Relaxed structures from a DFT study of the gas-phase ligand exchange NbCl5 + SiH3N(CH3)2 → Nb(N(CH3)2)Cl4 + SiH3Cl

They can include metastable forms and fragments. Learned potentials proposed many of the starting structures.

The reactants' complex (2 C, 5 Cl, 9 H, 1 N, 1 Nb and 1 Si atoms, singlet), relaxed in ωB97X-D3(BJ):
19
pbc="F F F"
Nb 1.979 0.504 0.275
Cl 1.131 1.891 1.927
Cl 1.589 2.105 -1.348
Cl 2.019 -1.299 1.723
Cl 2.43 -0.991 -1.448
Cl 4.122 1.104 0.644
C -1.205 1.154 -0.36
H -1.039 1.963 0.364
H -0.927 1.511 -1.357
H -2.274 0.884 -0.358
N -0.386 -0.037 0.013
C -0.984 -0.602 1.258
H -0.8 0.075 2.102
H -2.071 -0.724 1.125
H -0.539 -1.577 1.485
Si -0.662 -1.263 -1.279
H 0 -2.525 -0.903
H -2.136 -1.467 -1.283
H -0.248 -0.706 -2.579
